Relaxed crystal structures

Cd8Zn3IrTe12 (P1), relaxed in r2SCAN+rVV10:
{"group": "P1", "cell": {"a": 10.064, "b": 7.791, "c": 10.062, "alpha": 97.67, "beta": 95.53, "gamma": 82.32}, "sites": [["Cd", "1a", 0.0846, 0.9996, 0.0843], ["Cd", "1a", 0.6655, 0.249, 0.1651], ["Cd", "1a", 0.504, 0.7519, 0.0031], ["Cd", "1a", 0.7455, 0.0021, 0.7455], ["Cd", "1a", 0.5853, 0.5014, 0.5842], ["Cd", "1a", 0.165, 0.7485, 0.6652], ["Cd", "1a", 0.0045, 0.2523, 0.5044], ["Cd", "1a", 0.2457, 0.5038, 0.245], ["Ir", "1a", 0.9203, 0.4989, 0.9206], ["Zn", "1a", 0.3288, 0.251, 0.8297], ["Zn", "1a", 0.4199, 0.0021, 0.4203], ["Zn", "1a", 0.8294, 0.7504, 0.3293], ["Te", "1a", 0.6056, 0.9354, 0.2441], ["Te", "1a", 0.5052, 0.1875, 0.644], ["Te", "1a", 0.7051, 0.6775, 0.8201], ["Te", "1a", 0.4316, 0.4293, 0.0477], ["Te", "1a", 0.2757, 0.9504, 0.8916], ["Te", "1a", 0.8583, 0.2023, 0.9729], ["Te", "1a", 0.1036, 0.4361, 0.7467], ["Te", "1a", 0.0036, 0.6844, 0.1409], ["Te", "1a", 0.2016, 0.1807, 0.3181], ["Te", "1a", 0.9315, 0.9292, 0.5479], ["Te", "1a", 0.7766, 0.4502, 0.3917], ["Te", "1a", 0.3576, 0.7016, 0.4737]]}

Cd8Zn3IrTe12 (P1), relaxed in r2SCAN+rVV10:
{"group": "P1", "cell": {"a": 9.774, "b": 7.767, "c": 10.264, "alpha": 97.09, "beta": 96.38, "gamma": 84.22}, "sites": [["Cd", "1a", 0.0846, 0.9996, 0.0843], ["Cd", "1a", 0.6645, 0.2685, 0.1631], ["Cd", "1a", 0.5139, 0.7631, 0.0082], ["Cd", "1a", 0.7512, 0.0375, 0.7612], ["Cd", "1a", 0.5911, 0.5274, 0.6066], ["Cd", "1a", 0.161, 0.751, 0.6686], ["Cd", "1a", -0.0024, 0.2564, 0.4862], ["Cd", "1a", 0.2445, 0.5205, 0.2493], ["Ir", "1a", 0.9491, 0.5289, 0.9324], ["Zn", "1a", 0.3178, 0.2582, 0.8313], ["Zn", "1a", 0.4195, 0.0199, 0.4305], ["Zn", "1a", 0.8161, 0.7692, 0.348], ["Te", "1a", 0.5997, 0.9558, 0.2503], ["Te", "1a", 0.5024, 0.2064, 0.6546], ["Te", "1a", 0.7258, 0.7032, 0.8375], ["Te", "1a", 0.4231, 0.4427, 0.0474], ["Te", "1a", 0.276, 0.9508, 0.8946], ["Te", "1a", 0.8717, 0.2386, 0.9854], ["Te", "1a", 0.0898, 0.4295, 0.7328], ["Te", "1a", -0.0119, 0.7003, 0.1626], ["Te", "1a", 0.2024, 0.189, 0.3153], ["Te", "1a", 0.9268, 0.9441, 0.5595], ["Te", "1a", 0.7622, 0.4631, 0.3988], ["Te", "1a", 0.3574, 0.714, 0.4825]]}

Cd8Zn3TcTe12 (P1), relaxed in r2SCAN+rVV10:
{"group": "P1", "cell": {"a": 10.121, "b": 7.826, "c": 10.122, "alpha": 97.5, "beta": 95.78, "gamma": 82.5}, "sites": [["Cd", "1a", 0.0846, 0.9996, 0.0843], ["Cd", "1a", 0.6616, 0.2509, 0.1678], ["Cd", "1a", 0.4985, 0.7555, 0.0045], ["Cd", "1a", 0.743, 0.0013, 0.7444], ["Cd", "1a", 0.5817, 0.5008, 0.5806], ["Cd", "1a", 0.1678, 0.7521, 0.6617], ["Cd", "1a", 0.0043, 0.2499, 0.4983], ["Cd", "1a", 0.2466, 0.5029, 0.2446], ["Tc", "1a", 0.9221, 0.4995, 0.9179], ["Zn", "1a", 0.3326, 0.2495, 0.8271], ["Zn", "1a", 0.4196, 0.0025, 0.4187], ["Zn", "1a", 0.8277, 0.7543, 0.3351], ["Te", "1a", 0.6045, 0.9353, 0.2446], ["Te", "1a", 0.5059, 0.1867, 0.6415], ["Te", "1a", 0.6913, 0.6828, 0.816], ["Te", "1a", 0.4298, 0.43, 0.0468], ["Te", "1a", 0.2725, 0.9532, 0.8909], ["Te", "1a", 0.8523, 0.1903, 0.9768], ["Te", "1a", 0.1132, 0.4335, 0.7348], ["Te", "1a", 0.0054, 0.6918, 0.1532], ["Te", "1a", 0.2023, 0.1805, 0.3159], ["Te", "1a", 0.9306, 0.932, 0.5516], ["Te", "1a", 0.7753, 0.4513, 0.3925], ["Te", "1a", 0.3573, 0.703, 0.4708]]}

Cd8Zn3PtTe12 (P1), relaxed in r2SCAN+rVV10:
{"group": "P1", "cell": {"a": 9.971, "b": 7.761, "c": 10.155, "alpha": 96.82, "beta": 96.32, "gamma": 83.04}, "sites": [["Cd", "1a", 0.0846, 0.9996, 0.0843], ["Cd", "1a", 0.6646, 0.2544, 0.1664], ["Cd", "1a", 0.5094, 0.7508, 0.0088], ["Cd", "1a", 0.7516, 0.0089, 0.7581], ["Cd", "1a", 0.5913, 0.5046, 0.5983], ["Cd", "1a", 0.1675, 0.7426, 0.6678], ["Cd", "1a", 0.0036, 0.2452, 0.4951], ["Cd", "1a", 0.2451, 0.5089, 0.2486], ["Pt", "1a", 0.9459, 0.5117, 0.9296], ["Zn", "1a", 0.3274, 0.2464, 0.8308], ["Zn", "1a", 0.4211, 0.0043, 0.4267], ["Zn", "1a", 0.8238, 0.7558, 0.3433], ["Te", "1a", 0.6029, 0.94, 0.2496], ["Te", "1a", 0.507, 0.1859, 0.651], ["Te", "1a", 0.7144, 0.679, 0.8334], ["Te", "1a", 0.4254, 0.4298, 0.0493], ["Te", "1a", 0.2758, 0.9438, 0.895], ["Te", "1a", 0.8606, 0.2179, 0.9805], ["Te", "1a", 0.1026, 0.4231, 0.7362], ["Te", "1a", -0.0041, 0.6949, 0.1585], ["Te", "1a", 0.2029, 0.1796, 0.3174], ["Te", "1a", 0.9304, 0.9294, 0.5583], ["Te", "1a", 0.7707, 0.4503, 0.3975], ["Te", "1a", 0.3605, 0.7, 0.4798]]}

Cd8Zn3PtTe12 (P1), no spin, relaxed in r2SCAN+rVV10:
{"group": "P1", "cell": {"a": 9.655, "b": 7.843, "c": 10.295, "alpha": 97.94, "beta": 96.27, "gamma": 85.18}, "sites": [["Cd", "1a", 0.0846, 0.9996, 0.0843], ["Cd", "1a", 0.6607, 0.2815, 0.1598], ["Cd", "1a", 0.5086, 0.7816, 0.0028], ["Cd", "1a", 0.7435, 0.0724, 0.753], ["Cd", "1a", 0.5818, 0.5557, 0.6019], ["Cd", "1a", 0.15, 0.7662, 0.6659], ["Cd", "1a", -0.0078, 0.2771, 0.484], ["Cd", "1a", 0.2402, 0.5327, 0.2442], ["Pt", "1a", 0.9192, 0.5368, 0.9245], ["Zn", "1a", 0.3083, 0.277, 0.8292], ["Zn", "1a", 0.4139, 0.0396, 0.4285], ["Zn", "1a", 0.8103, 0.7839, 0.3425], ["Te", "1a", 0.5949, 0.9719, 0.2476], ["Te", "1a", 0.494, 0.2356, 0.6509], ["Te", "1a", 0.7175, 0.744, 0.8286], ["Te", "1a", 0.4223, 0.4603, 0.0436], ["Te", "1a", 0.2718, 0.9682, 0.8902], ["Te", "1a", 0.8764, 0.2376, 0.9887], ["Te", "1a", 0.0803, 0.4485, 0.7336], ["Te", "1a", -0.018, 0.7052, 0.1565], ["Te", "1a", 0.1983, 0.2055, 0.3123], ["Te", "1a", 0.9221, 0.9637, 0.5538], ["Te", "1a", 0.7564, 0.4809, 0.3963], ["Te", "1a", 0.3478, 0.7358, 0.478]]}

Cd8Zn3PtTe12 (P1), relaxed in r2SCANh:
{"group": "P1", "cell": {"a": 10.013, "b": 7.794, "c": 10.203, "alpha": 96.95, "beta": 96.29, "gamma": 82.98}, "sites": [["Cd", "1a", 0.0846, 0.9996, 0.0843], ["Cd", "1a", 0.6664, 0.2539, 0.1672], ["Cd", "1a", 0.5093, 0.7496, 0.0097], ["Cd", "1a", 0.7523, 0.0056, 0.7575], ["Cd", "1a", 0.5913, 0.5012, 0.5969], ["Cd", "1a", 0.1688, 0.742, 0.6686], ["Cd", "1a", 0.0043, 0.2441, 0.4972], ["Cd", "1a", 0.2458, 0.5061, 0.2493], ["Pt", "1a", 0.9449, 0.5121, 0.9301], ["Zn", "1a", 0.3282, 0.2461, 0.8319], ["Zn", "1a", 0.4217, 0.0024, 0.4264], ["Zn", "1a", 0.8251, 0.7546, 0.3435], ["Te", "1a", 0.6041, 0.9393, 0.2494], ["Te", "1a", 0.508, 0.184, 0.6517], ["Te", "1a", 0.713, 0.6772, 0.8327], ["Te", "1a", 0.427, 0.4288, 0.0511], ["Te", "1a", 0.2765, 0.9431, 0.8959], ["Te", "1a", 0.8605, 0.2169, 0.9798], ["Te", "1a", 0.1032, 0.4235, 0.7372], ["Te", "1a", -0.0022, 0.6941, 0.159], ["Te", "1a", 0.2026, 0.1782, 0.3184], ["Te", "1a", 0.9318, 0.9284, 0.559], ["Te", "1a", 0.7723, 0.4489, 0.3983], ["Te", "1a", 0.3608, 0.6982, 0.4802]]}

Cd8Zn3OsTe12 (P1), relaxed in r2SCAN:
{"group": "P1", "cell": {"a": 10.233, "b": 7.869, "c": 9.944, "alpha": 96.37, "beta": 95.85, "gamma": 82.19}, "sites": [["Cd", "1a", 0.0846, 0.9996, 0.0843], ["Cd", "1a", 0.67, 0.2348, 0.165], ["Cd", "1a", 0.4992, 0.7359, 0.011], ["Cd", "1a", 0.7487, -0.0296, 0.745], ["Cd", "1a", 0.5889, 0.4802, 0.5858], ["Cd", "1a", 0.1692, 0.7272, 0.6692], ["Cd", "1a", 0.0062, 0.2323, 0.5113], ["Cd", "1a", 0.2417, 0.4945, 0.245], ["Os", "1a", 0.9219, 0.4852, 0.9208], ["Zn", "1a", 0.3373, 0.2312, 0.8317], ["Zn", "1a", 0.4195, -0.0139, 0.4211], ["Zn", "1a", 0.8309, 0.7344, 0.3269], ["Te", "1a", 0.6066, 0.9221, 0.2465], ["Te", "1a", 0.5105, 0.1647, 0.6449], ["Te", "1a", 0.7015, 0.6533, 0.8304], ["Te", "1a", 0.4316, 0.4113, 0.0526], ["Te", "1a", 0.2761, 0.9348, 0.8934], ["Te", "1a", 0.8548, 0.1903, 0.9637], ["Te", "1a", 0.1095, 0.414, 0.754], ["Te", "1a", 0.0021, 0.6811, 0.1339], ["Te", "1a", 0.2008, 0.1704, 0.3222], ["Te", "1a", 0.935, 0.9061, 0.5484], ["Te", "1a", 0.7805, 0.4335, 0.3934], ["Te", "1a", 0.3599, 0.684, 0.4757]]}

Cd8Zn3RuTe12 (P1), relaxed in r2SCAN:
{"group": "P1", "cell": {"a": 9.968, "b": 7.853, "c": 10.234, "alpha": 97.86, "beta": 96.02, "gamma": 83.7}, "sites": [["Cd", "1a", 0.0846, 0.9996, 0.0843], ["Cd", "1a", 0.6643, 0.2653, 0.1658], ["Cd", "1a", 0.5057, 0.7666, 0.0044], ["Cd", "1a", 0.7464, 0.0336, 0.75], ["Cd", "1a", 0.5846, 0.5256, 0.5927], ["Cd", "1a", 0.1613, 0.7565, 0.6655], ["Cd", "1a", 0.0022, 0.2637, 0.4967], ["Cd", "1a", 0.2442, 0.5141, 0.245], ["Ru", "1a", 0.9201, 0.5172, 0.9225], ["Zn", "1a", 0.3228, 0.2623, 0.8301], ["Zn", "1a", 0.4189, 0.0179, 0.4246], ["Zn", "1a", 0.8226, 0.7666, 0.3375], ["Te", "1a", 0.6027, 0.9522, 0.2475], ["Te", "1a", 0.5026, 0.2082, 0.648], ["Te", "1a", 0.7098, 0.7085, 0.8257], ["Te", "1a", 0.429, 0.4434, 0.0477], ["Te", "1a", 0.2744, 0.9588, 0.8924], ["Te", "1a", 0.8662, 0.2214, 0.9829], ["Te", "1a", 0.0971, 0.442, 0.7425], ["Te", "1a", -0.0053, 0.6921, 0.149], ["Te", "1a", 0.2013, 0.1894, 0.3164], ["Te", "1a", 0.9296, 0.9452, 0.5526], ["Te", "1a", 0.7707, 0.4651, 0.3967], ["Te", "1a", 0.3547, 0.7157, 0.4759]]}

AgCd8Zn3Te12 (P1), relaxed in r2SCAN:
{"group": "P1", "cell": {"a": 10.173, "b": 7.842, "c": 10.17, "alpha": 97.54, "beta": 95.92, "gamma": 82.46}, "sites": [["Cd", "1a", 0.0846, 0.9996, 0.0843], ["Cd", "1a", 0.6661, 0.2497, 0.166], ["Cd", "1a", 0.5017, 0.7559, 0.002], ["Cd", "1a", 0.7465, 0.0008, 0.747], ["Cd", "1a", 0.5857, 0.5044, 0.5825], ["Cd", "1a", 0.1698, 0.751, 0.6631], ["Cd", "1a", 0.0086, 0.2535, 0.5013], ["Cd", "1a", 0.2479, 0.5059, 0.2447], ["Ag", "1a", 0.925, 0.5006, 0.9187], ["Zn", "1a", 0.3336, 0.2529, 0.826], ["Zn", "1a", 0.4226, 0.0042, 0.4189], ["Zn", "1a", 0.8326, 0.7546, 0.3342], ["Te", "1a", 0.607, 0.9353, 0.2447], ["Te", "1a", 0.5095, 0.188, 0.642], ["Te", "1a", 0.6944, 0.6834, 0.8172], ["Te", "1a", 0.4322, 0.431, 0.0479], ["Te", "1a", 0.274, 0.9556, 0.8917], ["Te", "1a", 0.855, 0.1921, 0.9769], ["Te", "1a", 0.1148, 0.4353, 0.7368], ["Te", "1a", 0.0075, 0.6919, 0.153], ["Te", "1a", 0.2044, 0.1816, 0.3159], ["Te", "1a", 0.9332, 0.9339, 0.5524], ["Te", "1a", 0.7777, 0.452, 0.3928], ["Te", "1a", 0.3597, 0.7048, 0.472]]}

Cd8Zn3ReTe12 (P1), relaxed in r2SCAN+rVV10:
{"group": "P1", "cell": {"a": 10.097, "b": 7.762, "c": 10.076, "alpha": 97.31, "beta": 96.22, "gamma": 82.71}, "sites": [["Cd", "1a", 0.0846, 0.9996, 0.0843], ["Cd", "1a", 0.6675, 0.252, 0.1689], ["Cd", "1a", 0.5045, 0.7529, 0.0096], ["Cd", "1a", 0.7547, 0.0023, 0.7536], ["Cd", "1a", 0.5912, 0.5013, 0.593], ["Cd", "1a", 0.1722, 0.7476, 0.6644], ["Cd", "1a", 0.0074, 0.247, 0.5006], ["Cd", "1a", 0.2444, 0.5041, 0.2459], ["Re", "1a", 0.9324, 0.5035, 0.9164], ["Zn", "1a", 0.3375, 0.2449, 0.8321], ["Zn", "1a", 0.4238, 0.0015, 0.4247], ["Zn", "1a", 0.829, 0.7519, 0.3354], ["Te", "1a", 0.607, 0.9377, 0.2495], ["Te", "1a", 0.5124, 0.1828, 0.6494], ["Te", "1a", 0.7092, 0.6784, 0.8329], ["Te", "1a", 0.4313, 0.4287, 0.0521], ["Te", "1a", 0.2765, 0.948, 0.8951], ["Te", "1a", 0.8606, 0.2177, 0.9794], ["Te", "1a", 0.1138, 0.4288, 0.7426], ["Te", "1a", -0.0017, 0.6844, 0.144], ["Te", "1a", 0.2048, 0.1768, 0.3195], ["Te", "1a", 0.9349, 0.927, 0.5536], ["Te", "1a", 0.7777, 0.4503, 0.3984], ["Te", "1a", 0.363, 0.6974, 0.4757]]}

Cd8Zn3AuTe12 (P1), relaxed in r2SCAN+rVV10:
{"group": "P1", "cell": {"a": 10.103, "b": 7.781, "c": 10.099, "alpha": 97.43, "beta": 95.94, "gamma": 82.46}, "sites": [["Cd", "1a", 0.0846, 0.9996, 0.0843], ["Cd", "1a", 0.6655, 0.2497, 0.1662], ["Cd", "1a", 0.5023, 0.7547, 0.0031], ["Cd", "1a", 0.7467, 0.0004, 0.7476], ["Cd", "1a", 0.5864, 0.5034, 0.5843], ["Cd", "1a", 0.1687, 0.7493, 0.6639], ["Cd", "1a", 0.0074, 0.2522, 0.502], ["Cd", "1a", 0.2472, 0.5054, 0.2452], ["Au", "1a", 0.9271, 0.5004, 0.9205], ["Zn", "1a", 0.3326, 0.2515, 0.8273], ["Zn", "1a", 0.4218, 0.0036, 0.4201], ["Zn", "1a", 0.831, 0.7534, 0.334], ["Te", "1a", 0.6059, 0.9351, 0.2455], ["Te", "1a", 0.5084, 0.1871, 0.6436], ["Te", "1a", 0.6977, 0.6805, 0.8201], ["Te", "1a", 0.431, 0.4302, 0.0483], ["Te", "1a", 0.2738, 0.9534, 0.8921], ["Te", "1a", 0.8554, 0.1953, 0.9766], ["Te", "1a", 0.1118, 0.4338, 0.7393], ["Te", "1a", 0.0056, 0.6903, 0.1516], ["Te", "1a", 0.2033, 0.1808, 0.3169], ["Te", "1a", 0.9324, 0.9318, 0.5523], ["Te", "1a", 0.7769, 0.4507, 0.3933], ["Te", "1a", 0.3593, 0.7032, 0.4733]]}

Cd8Zn3PdTe12 (P1), relaxed in r2SCAN+rVV10:
{"group": "P1", "cell": {"a": 9.987, "b": 7.759, "c": 10.155, "alpha": 96.77, "beta": 96.45, "gamma": 83.04}, "sites": [["Cd", "1a", 0.0846, 0.9996, 0.0843], ["Cd", "1a", 0.6646, 0.2552, 0.1683], ["Cd", "1a", 0.5081, 0.7524, 0.0097], ["Cd", "1a", 0.7519, 0.0076, 0.7579], ["Cd", "1a", 0.5915, 0.5044, 0.5973], ["Cd", "1a", 0.1688, 0.7424, 0.6674], ["Cd", "1a", 0.0064, 0.2471, 0.4967], ["Cd", "1a", 0.2446, 0.5095, 0.2482], ["Pd", "1a", 0.9419, 0.5105, 0.9296], ["Zn", "1a", 0.3286, 0.2475, 0.8302], ["Zn", "1a", 0.4218, 0.0046, 0.4263], ["Zn", "1a", 0.8259, 0.7573, 0.3444], ["Te", "1a", 0.6038, 0.94, 0.2504], ["Te", "1a", 0.508, 0.1857, 0.6508], ["Te", "1a", 0.7112, 0.6799, 0.8334], ["Te", "1a", 0.4259, 0.4302, 0.05], ["Te", "1a", 0.2754, 0.9455, 0.895], ["Te", "1a", 0.8588, 0.2154, 0.9817], ["Te", "1a", 0.1046, 0.4244, 0.737], ["Te", "1a", -0.0041, 0.6959, 0.1592], ["Te", "1a", 0.2034, 0.1797, 0.3171], ["Te", "1a", 0.9316, 0.9313, 0.5596], ["Te", "1a", 0.7725, 0.4513, 0.3986], ["Te", "1a", 0.3608, 0.7004, 0.4793]]}

Cd8Zn3RhTe12 (P1), relaxed in r2SCAN+rVV10:
{"group": "P1", "cell": {"a": 10.069, "b": 7.791, "c": 10.067, "alpha": 97.65, "beta": 95.57, "gamma": 82.35}, "sites": [["Cd", "1a", 0.0846, 0.9996, 0.0843], ["Cd", "1a", 0.6657, 0.2492, 0.1655], ["Cd", "1a", 0.504, 0.7524, 0.0031], ["Cd", "1a", 0.7455, 0.0019, 0.7459], ["Cd", "1a", 0.5851, 0.5018, 0.5841], ["Cd", "1a", 0.1658, 0.7489, 0.665], ["Cd", "1a", 0.005, 0.2526, 0.5041], ["Cd", "1a", 0.2457, 0.5041, 0.2447], ["Rh", "1a", 0.9208, 0.499, 0.9203], ["Zn", "1a", 0.3296, 0.2511, 0.8293], ["Zn", "1a", 0.4201, 0.0023, 0.4201], ["Zn", "1a", 0.83, 0.7513, 0.3303], ["Te", "1a", 0.6059, 0.9354, 0.2443], ["Te", "1a", 0.5057, 0.1874, 0.6437], ["Te", "1a", 0.7038, 0.6782, 0.8195], ["Te", "1a", 0.4318, 0.4294, 0.0478], ["Te", "1a", 0.2758, 0.9508, 0.8918], ["Te", "1a", 0.8578, 0.201, 0.9735], ["Te", "1a", 0.1056, 0.436, 0.7454], ["Te", "1a", 0.0039, 0.6858, 0.1427], ["Te", "1a", 0.2019, 0.1808, 0.3179], ["Te", "1a", 0.9317, 0.93, 0.5488], ["Te", "1a", 0.7768, 0.4506, 0.3921], ["Te", "1a", 0.3578, 0.7017, 0.4733]]}
